Relaxed structures from a DFT study of AlHCl2 adsorbed on Mo(110)

They can include metastable forms and reference structures, such as a clean host or a free molecule. Learned potentials proposed many of the starting structures, and made any amorphous part.

A slab (AlCl2HMo64), relaxed in rev-vdW-DF2 with the first 32 atoms held:
68
Lattice="10.9074 0 0 -3.6358 10.2836 0 0 0 25" pbc="T T F"
Mo 0 0 6
Mo 2.727 0 6
Mo 5.454 0 6
Mo 8.181 0 6
Mo -0.909 2.571 6
Mo 1.818 2.571 6
Mo 4.545 2.571 6
Mo 7.272 2.571 6
Mo -1.818 5.142 6
Mo 0.909 5.142 6
Mo 3.636 5.142 6
Mo 6.363 5.142 6
Mo -2.727 7.713 6
Mo 0 7.713 6
Mo 2.727 7.713 6
Mo 5.454 7.713 6
Mo 0.909 1.285 8.226
Mo 3.636 1.285 8.226
Mo 6.363 1.285 8.226
Mo 9.089 1.285 8.226
Mo 0 3.856 8.226
Mo 2.727 3.856 8.226
Mo 5.454 3.856 8.226
Mo 8.181 3.856 8.226
Mo -0.909 6.427 8.226
Mo 1.818 6.427 8.226
Mo 4.545 6.427 8.226
Mo 7.272 6.427 8.226
Mo -1.818 8.998 8.226
Mo 0.909 8.998 8.226
Mo 3.636 8.998 8.226
Mo 6.363 8.998 8.226
Mo 0.922 5.153 10.445
Mo 5.455 0.003 10.469
Mo 10.905 0.004 10.468
Mo 1.81 2.573 10.469
Mo 4.544 2.572 10.46
Mo 7.278 2.564 10.475
Mo 9.98 2.568 10.461
Mo -1.81 5.136 10.475
Mo 3.638 5.139 10.461
Mo 6.365 5.139 10.457
Mo -2.727 7.711 10.457
Mo -0.003 7.71 10.468
Mo 2.729 7.715 10.473
Mo 5.457 7.713 10.463
Mo -0.909 10.282 10.456
Mo 4.543 10.277 10.464
Mo 0.945 1.259 12.584
Mo 3.64 1.277 12.603
Mo 6.345 1.274 12.596
Mo 2.758 3.858 12.609
Mo 5.415 3.854 12.597
Mo 8.116 3.893 12.639
Mo 1.822 6.435 12.594
Mo 4.543 6.425 12.598
Mo 7.26 6.449 12.597
Mo -0.909 6.455 12.589
Mo -1.81 9 12.605
Mo 0.906 9.001 12.606
Mo 3.626 8.987 12.597
Mo 6.374 8.967 12.589
Mo 9.078 1.24 12.662
Mo 0.063 3.867 12.651
H 0.271 3.837 14.553
Al 9.645 3.033 14.678
Cl 9.513 0.965 15.386
Cl 7.967 4.236 15.429

A slab (AlCl2HMo64), relaxed in rev-vdW-DF2 with the first 32 atoms held:
68
Lattice="10.9074 0 0 -3.6358 10.2836 0 0 0 25" pbc="T T F"
Mo 0 0 6
Mo 2.727 0 6
Mo 5.454 0 6
Mo 8.181 0 6
Mo -0.909 2.571 6
Mo 1.818 2.571 6
Mo 4.545 2.571 6
Mo 7.272 2.571 6
Mo -1.818 5.142 6
Mo 0.909 5.142 6
Mo 3.636 5.142 6
Mo 6.363 5.142 6
Mo -2.727 7.713 6
Mo 0 7.713 6
Mo 2.727 7.713 6
Mo 5.454 7.713 6
Mo 0.909 1.285 8.226
Mo 3.636 1.285 8.226
Mo 6.363 1.285 8.226
Mo 9.089 1.285 8.226
Mo 0 3.856 8.226
Mo 2.727 3.856 8.226
Mo 5.454 3.856 8.226
Mo 8.181 3.856 8.226
Mo -0.909 6.427 8.226
Mo 1.818 6.427 8.226
Mo 4.545 6.427 8.226
Mo 7.272 6.427 8.226
Mo -1.818 8.998 8.226
Mo 0.909 8.998 8.226
Mo 3.636 8.998 8.226
Mo 6.363 8.998 8.226
Mo 1.831 2.586 10.446
Mo 0.911 5.16 10.439
Mo 4.531 10.271 10.435
Mo 2.731 0.012 10.461
Mo 5.449 0.003 10.457
Mo -0.904 2.564 10.451
Mo 4.549 2.569 10.468
Mo 7.272 2.572 10.458
Mo 3.638 5.141 10.474
Mo 6.368 5.122 10.46
Mo 9.083 5.141 10.461
Mo -2.725 7.713 10.489
Mo -0.006 7.718 10.461
Mo 2.727 7.714 10.456
Mo 5.462 7.704 10.483
Mo 7.269 10.264 10.469
Mo 3.666 1.277 12.622
Mo 6.351 1.287 12.604
Mo 9.051 1.27 12.579
Mo 2.747 3.844 12.599
Mo -0.006 3.879 12.581
Mo 5.47 3.858 12.603
Mo 8.195 3.863 12.649
Mo -0.852 6.378 12.62
Mo 1.817 6.418 12.595
Mo 4.517 6.428 12.601
Mo 7.32 6.378 12.642
Mo -1.766 8.943 12.647
Mo 0.888 8.99 12.605
Mo 3.646 8.993 12.597
Mo 6.28 9.053 12.641
Mo 0.972 1.283 12.662
H 1.152 1.132 14.467
Cl 7.597 8.111 14.528
Al -0.394 2.152 14.699
Cl -0.643 2.335 16.785

A slab (AlCl2HMo64), relaxed in rev-vdW-DF2 with the first 32 atoms held:
68
Lattice="10.9074 0 0 -3.6358 10.2836 0 0 0 25" pbc="T T F"
Mo 0 0 6
Mo 2.727 0 6
Mo 5.454 0 6
Mo 8.181 0 6
Mo -0.909 2.571 6
Mo 1.818 2.571 6
Mo 4.545 2.571 6
Mo 7.272 2.571 6
Mo -1.818 5.142 6
Mo 0.909 5.142 6
Mo 3.636 5.142 6
Mo 6.363 5.142 6
Mo -2.727 7.713 6
Mo 0 7.713 6
Mo 2.727 7.713 6
Mo 5.454 7.713 6
Mo 0.909 1.285 8.226
Mo 3.636 1.285 8.226
Mo 6.363 1.285 8.226
Mo 9.089 1.285 8.226
Mo 0 3.856 8.226
Mo 2.727 3.856 8.226
Mo 5.454 3.856 8.226
Mo 8.181 3.856 8.226
Mo -0.909 6.427 8.226
Mo 1.818 6.427 8.226
Mo 4.545 6.427 8.226
Mo 7.272 6.427 8.226
Mo -1.818 8.998 8.226
Mo 0.909 8.998 8.226
Mo 3.636 8.998 8.226
Mo 6.363 8.998 8.226
Mo 2.729 0.013 10.44
Mo 9.99 2.558 10.438
Mo 0.903 5.129 10.433
Mo 6.342 5.135 10.441
Mo 2.733 7.722 10.442
Mo 5.45 0.005 10.468
Mo 1.819 2.564 10.463
Mo 4.538 2.574 10.468
Mo 7.27 2.573 10.467
Mo 3.631 5.147 10.462
Mo 9.08 5.149 10.482
Mo -2.72 7.708 10.485
Mo -0.004 7.716 10.477
Mo 5.462 7.707 10.47
Mo -3.628 10.28 10.467
Mo 4.546 10.275 10.462
Mo 0.933 1.262 12.61
Mo 3.633 1.284 12.609
Mo 6.367 1.292 12.597
Mo 9.1 1.299 12.604
Mo -0.02 3.834 12.608
Mo 2.718 3.839 12.625
Mo 5.44 3.862 12.605
Mo 8.168 3.853 12.595
Mo 4.599 6.424 12.606
Mo 7.239 6.448 12.641
Mo -1.844 9.014 12.633
Mo 0.907 9.035 12.591
Mo 3.638 9.005 12.597
Mo 6.289 9.056 12.609
Mo -0.845 6.344 12.664
Mo 1.843 6.472 12.66
H 1.872 6.7 14.47
Cl -2.179 7.33 14.528
Al 1.037 5.109 14.697
Cl 0.841 4.921 16.791

A slab (AlCl2HMo64), relaxed in rev-vdW-DF2 with the first 32 atoms held:
68
Lattice="10.9074 0 0 -3.6358 10.2836 0 0 0 25" pbc="T T F"
Mo 0 0 6
Mo 2.727 0 6
Mo 5.454 0 6
Mo 8.181 0 6
Mo -0.909 2.571 6
Mo 1.818 2.571 6
Mo 4.545 2.571 6
Mo 7.272 2.571 6
Mo -1.818 5.142 6
Mo 0.909 5.142 6
Mo 3.636 5.142 6
Mo 6.363 5.142 6
Mo -2.727 7.713 6
Mo 0 7.713 6
Mo 2.727 7.713 6
Mo 5.454 7.713 6
Mo 0.909 1.285 8.226
Mo 3.636 1.285 8.226
Mo 6.363 1.285 8.226
Mo 9.089 1.285 8.226
Mo 0 3.856 8.226
Mo 2.727 3.856 8.226
Mo 5.454 3.856 8.226
Mo 8.181 3.856 8.226
Mo -0.909 6.427 8.226
Mo 1.818 6.427 8.226
Mo 4.545 6.427 8.226
Mo 7.272 6.427 8.226
Mo -1.818 8.998 8.226
Mo 0.909 8.998 8.226
Mo 3.636 8.998 8.226
Mo 6.363 8.998 8.226
Mo 4.535 2.561 10.44
Mo -2.713 7.727 10.431
Mo -0.002 0.004 10.466
Mo 2.731 0.004 10.457
Mo 1.807 2.577 10.476
Mo 7.276 2.566 10.462
Mo 9.979 2.569 10.458
Mo -1.811 5.134 10.467
Mo 0.907 5.14 10.479
Mo 3.618 5.147 10.48
Mo 6.353 5.136 10.452
Mo 0.009 7.709 10.466
Mo 2.736 7.723 10.452
Mo 5.448 7.724 10.459
Mo 1.825 10.275 10.462
Mo 4.548 10.282 10.461
Mo 0.924 1.257 12.6
Mo 3.612 1.297 12.598
Mo 6.391 1.257 12.601
Mo 9.111 1.273 12.604
Mo 2.792 3.798 12.641
Mo 5.42 3.83 12.615
Mo -0.048 3.88 12.641
Mo -0.968 6.454 12.619
Mo 1.773 6.457 12.64
Mo 4.552 6.452 12.637
Mo 7.292 6.466 12.571
Mo -1.819 8.995 12.591
Mo 0.92 8.982 12.604
Mo 3.643 8.995 12.619
Mo 6.341 9.011 12.617
Mo 8.195 3.865 12.677
H 6.685 2.946 13.748
Cl 1.488 4.745 14.53
Al 6.247 5.328 14.655
Cl 6.307 5.108 16.754

A slab (AlCl2HMo64), relaxed in rev-vdW-DF2 with the first 32 atoms held:
68
Lattice="10.9074 0 0 -3.6358 10.2836 0 0 0 25" pbc="T T F"
Mo 0 0 6
Mo 2.727 0 6
Mo 5.454 0 6
Mo 8.181 0 6
Mo -0.909 2.571 6
Mo 1.818 2.571 6
Mo 4.545 2.571 6
Mo 7.272 2.571 6
Mo -1.818 5.142 6
Mo 0.909 5.142 6
Mo 3.636 5.142 6
Mo 6.363 5.142 6
Mo -2.727 7.713 6
Mo 0 7.713 6
Mo 2.727 7.713 6
Mo 5.454 7.713 6
Mo 0.909 1.285 8.226
Mo 3.636 1.285 8.226
Mo 6.363 1.285 8.226
Mo 9.089 1.285 8.226
Mo 0 3.856 8.226
Mo 2.727 3.856 8.226
Mo 5.454 3.856 8.226
Mo 8.181 3.856 8.226
Mo -0.909 6.427 8.226
Mo 1.818 6.427 8.226
Mo 4.545 6.427 8.226
Mo 7.272 6.427 8.226
Mo -1.818 8.998 8.226
Mo 0.909 8.998 8.226
Mo 3.636 8.998 8.226
Mo 6.363 8.998 8.226
Mo 2.726 0.001 10.458
Mo 5.451 0.002 10.468
Mo 10.902 0.007 10.467
Mo 1.81 2.574 10.467
Mo 4.543 2.573 10.457
Mo 7.273 2.554 10.46
Mo 9.984 2.581 10.48
Mo -1.802 5.147 10.46
Mo 0.917 5.145 10.466
Mo 3.64 5.138 10.457
Mo 6.368 5.138 10.458
Mo -0.003 7.715 10.468
Mo 2.726 7.713 10.474
Mo 5.459 7.71 10.457
Mo 8.179 7.714 10.457
Mo 4.545 10.275 10.466
Mo 0.923 1.276 12.586
Mo 3.627 1.281 12.604
Mo 6.33 1.279 12.585
Mo 2.77 3.858 12.6
Mo 5.42 3.86 12.612
Mo 8.102 3.913 12.633
Mo 1.824 6.444 12.587
Mo 4.546 6.427 12.595
Mo -0.913 6.461 12.585
Mo 7.257 6.46 12.612
Mo -1.816 9.009 12.604
Mo 0.904 9.002 12.611
Mo 3.623 8.987 12.587
Mo 6.376 8.958 12.6
Mo 9.09 1.206 12.659
Mo 0.076 3.884 12.659
H 7.91 4.046 14.515
Al 9.341 3.032 14.682
Cl 8.969 1.023 15.438
Cl 0.204 4.052 15.439
